Relaxed structures: Fm-3m MgO(100) on F-43m CdTe(100)

5 cells of MgO(100) on 2 of CdTe(100), with [031] along [001]; the film is strained by −1.4% and −1.4% in the plane and +1.0% along its normal. The learned potential PET-MAD placed the film on the substrate, for up to three pairs of terminations. DFT then relaxed up to 6 Å on each side of the interface, with the rest of the substrate held and the rest of the film rigid, and the same atoms of each slab alone.

The strained slab of Fm-3m MgO(100) alone (45 Mg and 45 O atoms), relaxed in r2SCAN+rVV10:
90
Lattice="4.6152 4.6152 0 -4.6152 4.6152 0 0 0 30.24" pbc="T T F"
O -0.994 1.829 6.629
O 2.698 3.675 6.629
O -0.071 4.598 6.629
O -2.841 5.521 6.629
O 0.852 7.367 6.629
Mg 0.852 2.752 6.668
Mg -1.917 3.675 6.668
Mg 4.544 4.598 6.668
Mg 1.775 5.521 6.668
Mg -0.994 6.444 6.668
Mg -0.994 1.829 8.766
O 0.852 2.752 8.773
O -1.917 3.675 8.773
Mg 2.698 3.675 8.766
Mg -0.071 4.598 8.766
O 4.544 4.598 8.773
Mg -2.84 5.521 8.766
O 1.775 5.521 8.773
O -0.994 6.444 8.773
Mg 0.852 7.367 8.766
O -0.994 1.829 10.888
Mg 0.852 2.752 10.889
Mg -1.917 3.675 10.889
O 2.698 3.675 10.888
O -0.071 4.598 10.888
Mg 4.544 4.598 10.889
O -2.84 5.521 10.888
Mg 1.775 5.521 10.889
Mg -0.994 6.444 10.889
O 0.852 7.367 10.888
Mg -0.994 1.829 13.007
O 0.852 2.752 13.007
O -1.917 3.675 13.007
Mg 2.698 3.675 13.007
Mg -0.071 4.598 13.007
O 4.544 4.598 13.007
Mg -2.84 5.521 13.007
O 1.775 5.521 13.007
O -0.994 6.444 13.007
Mg 0.852 7.367 13.007
O -0.994 1.829 15.12
Mg 0.852 2.752 15.12
Mg -1.917 3.675 15.12
O 2.698 3.675 15.12
O -0.071 4.598 15.12
Mg 4.544 4.598 15.12
O -2.84 5.521 15.12
Mg 1.775 5.521 15.12
Mg -0.994 6.444 15.12
O 0.852 7.367 15.12
Mg -0.994 1.829 17.234
O 0.852 2.752 17.234
O -1.917 3.675 17.234
Mg 2.698 3.675 17.234
Mg -0.071 4.598 17.234
O 4.544 4.598 17.234
Mg -2.84 5.521 17.234
O 1.775 5.521 17.234
O -0.994 6.444 17.234
Mg 0.852 7.367 17.234
O -0.996 1.829 19.331
O 2.697 3.675 19.331
O -0.073 4.598 19.331
O -2.842 5.521 19.331
O 0.85 7.367 19.331
Mg 0.851 2.752 19.35
Mg -1.918 3.675 19.35
Mg 4.543 4.598 19.35
Mg 1.774 5.521 19.35
Mg -0.995 6.444 19.35
O 0.849 2.752 21.44
O -1.92 3.675 21.44
O 4.542 4.598 21.44
O 1.772 5.521 21.44
O -0.997 6.444 21.44
Mg -0.996 1.829 21.46
Mg 2.696 3.675 21.46
Mg -0.073 4.598 21.46
Mg -2.842 5.522 21.46
Mg 0.85 7.368 21.46
O -0.996 1.83 23.577
Mg 0.85 2.753 23.565
Mg -1.919 3.676 23.565
O 2.696 3.676 23.577
O -0.073 4.599 23.577
Mg 4.542 4.599 23.565
O -2.842 5.522 23.577
Mg 1.773 5.522 23.565
Mg -0.996 6.445 23.565
O 0.85 7.368 23.577

The interface (14 Cd, 45 Mg, 45 O and 14 Te atoms), relaxed in r2SCAN+rVV10:
118
Lattice="4.6152 4.6152 0 -4.6152 4.6152 0 0 0 57.6" pbc="T T F"
Te -0.024 2.299 7.154
Cd 0.002 0.595 9.224
Cd 0.013 4.02 9.215
Te -2.304 4.622 10.738
Te 2.309 4.622 10.75
Cd -2.283 6.926 12.394
Cd 2.286 6.935 12.396
Te 0 2.308 14.016
Te 0 6.923 14.016
Cd 0 0 15.648
Cd 0 4.615 15.648
Te -2.308 4.615 17.279
Te 2.308 4.615 17.279
Cd -2.308 2.308 18.911
Cd 2.308 2.308 18.911
Te 0 2.308 20.543
Te 0 6.923 20.543
Cd 0 0 22.174
Cd 0 4.615 22.174
Te -2.308 4.615 23.806
Te 2.308 4.615 23.806
Cd 2.311 2.332 25.436
Cd 2.267 6.909 25.413
Te -0.033 2.276 27.029
Te -0.005 6.875 27.083
Cd -0.626 4.513 28.595
Cd -4.037 4.572 28.565
Te -2.341 4.931 30.613
O 1.797 3.813 33.538
O -0.048 7.502 33.547
O 0.874 1.041 33.551
O -1.889 1.958 33.55
Mg -0.048 2.887 33.586
Mg -2.816 3.798 33.574
O -0.963 4.736 33.559
Mg 3.645 4.731 33.591
Mg 0.88 5.659 33.591
Mg -1.892 6.587 33.583
Mg 0.878 1.04 35.687
Mg -1.891 1.965 35.687
O -0.046 2.887 35.69
O -2.815 3.809 35.688
Mg 1.798 3.811 35.687
Mg -0.971 4.734 35.688
O 3.645 4.732 35.691
O 0.877 5.657 35.691
O -1.894 6.581 35.689
Mg -0.046 7.502 35.687
O 0.876 1.041 37.806
O -1.892 1.965 37.806
Mg -0.046 2.888 37.808
Mg -2.816 3.81 37.808
O 1.799 3.811 37.806
O -0.97 4.734 37.806
Mg 3.645 4.734 37.809
Mg 0.876 5.657 37.809
Mg -1.893 6.58 37.808
O -0.047 7.503 37.806
Mg 0.876 1.042 39.926
Mg -1.893 1.965 39.926
O -0.047 2.888 39.926
O -2.816 3.811 39.926
Mg 1.8 3.811 39.926
Mg -0.97 4.734 39.926
O 3.646 4.734 39.926
O 0.877 5.657 39.926
O -1.893 6.58 39.926
Mg -0.047 7.503 39.926
O 0.876 1.042 42.039
O -1.893 1.965 42.039
Mg -0.047 2.888 42.039
Mg -2.816 3.811 42.039
O 1.8 3.811 42.039
O -0.97 4.734 42.039
Mg 3.646 4.734 42.039
Mg 0.877 5.657 42.039
Mg -1.893 6.58 42.039
O -0.047 7.503 42.039
Mg 0.876 1.042 44.153
Mg -1.893 1.965 44.153
O -0.047 2.888 44.153
O -2.816 3.811 44.153
Mg 1.8 3.811 44.153
Mg -0.97 4.734 44.153
O 3.646 4.734 44.153
O 0.877 5.657 44.153
O -1.893 6.58 44.153
Mg -0.047 7.503 44.153
O 0.875 1.042 46.251
O -1.894 1.965 46.251
Mg -0.048 2.888 46.27
Mg -2.817 3.811 46.27
O 1.798 3.811 46.251
O -0.971 4.734 46.251
Mg 3.644 4.734 46.27
Mg 0.875 5.657 46.27
Mg -1.894 6.58 46.27
O -0.048 7.503 46.251
Mg 0.875 1.042 48.379
Mg -1.895 1.965 48.379
O -0.049 2.888 48.36
O -2.818 3.811 48.36
Mg 1.798 3.811 48.379
Mg -0.972 4.734 48.379
O 3.643 4.734 48.36
O 0.874 5.657 48.36
O -1.895 6.58 48.36
Mg -0.049 7.503 48.379
O 0.874 1.042 50.496
O -1.895 1.966 50.496
Mg -0.049 2.888 50.484
Mg -2.818 3.812 50.484
O 1.798 3.812 50.496
O -0.972 4.735 50.496
Mg 3.644 4.734 50.484
Mg 0.875 5.658 50.484
Mg -1.895 6.581 50.484
O -0.049 7.504 50.496
